Relaxed surfaces of V6Ni20ZnGa (P21/m)

Miller indices refer to the conventional cell with roughly a = 7.1 Å, b = 6.9 Å, c = 12.7 Å, beta = 98.2°. A slab's termination, or an adsorbate's site, needn't be the most stable one. Unless it was free, the lattice is the bulk crystal's, which may come from another functional.

A (001) slab (2 Ga, 40 Ni, 12 V and 2 Zn atoms), relaxed in r2SCAN:
56
Lattice="6.9161 0 0 0 7.0721 0 0 0 25.454" pbc="T T F"
Ga 1.729 1.767 7.142
Zn 5.187 5.303 7.188
Ni 0.023 0.012 7.471
Ni 3.435 0.012 7.471
Ni 5.187 1.77 7.496
Ni 0.026 3.524 7.47
Ni 3.432 3.524 7.47
Ni 1.729 5.306 7.486
Ni 3.545 5.304 9.14
Ni 6.829 5.304 9.14
V 5.187 0.078 9.167
Ni 0.091 1.768 9.155
Ni 3.367 1.768 9.155
V 5.187 3.458 9.167
V 1.729 3.617 9.177
V 1.729 6.99 9.177
Ni 5.187 1.768 10.931
Ni 0 3.538 10.943
Ni 3.458 3.538 10.943
Ni 1.729 5.304 10.936
Ni 0 7.07 10.943
Ni 3.458 7.07 10.943
Ni 1.729 1.768 10.979
Ni 5.187 5.304 10.965
Ni 5.187 0.01 12.725
V 0.006 1.768 12.726
V 3.452 1.768 12.726
Ni 1.729 3.546 12.729
Ni 5.187 3.526 12.725
V 3.464 5.304 12.728
V 6.91 5.304 12.728
Ni 1.729 7.062 12.729
Ni 0 0.002 14.511
Ni 3.458 0.002 14.511
Ni 1.729 1.768 14.489
Ni 5.187 1.768 14.518
Ni 0 3.534 14.511
Ni 3.458 3.534 14.511
Ni 1.729 5.304 14.523
Ni 5.187 5.304 14.475
V 5.187 0.082 16.277
Ni 0.087 1.768 16.314
Ni 3.371 1.768 16.314
V 5.187 3.455 16.277
V 1.729 3.614 16.287
Ni 3.548 5.304 16.298
Ni 6.826 5.304 16.298
V 1.729 6.994 16.287
Ni 5.187 1.766 17.969
Ni 3.485 3.548 17.984
Ni 6.89 3.548 17.984
Ni 1.729 5.302 17.958
Ni 3.481 7.06 17.983
Ni 6.893 7.06 17.983
Zn 1.729 1.769 18.266
Ga 5.187 5.305 18.313
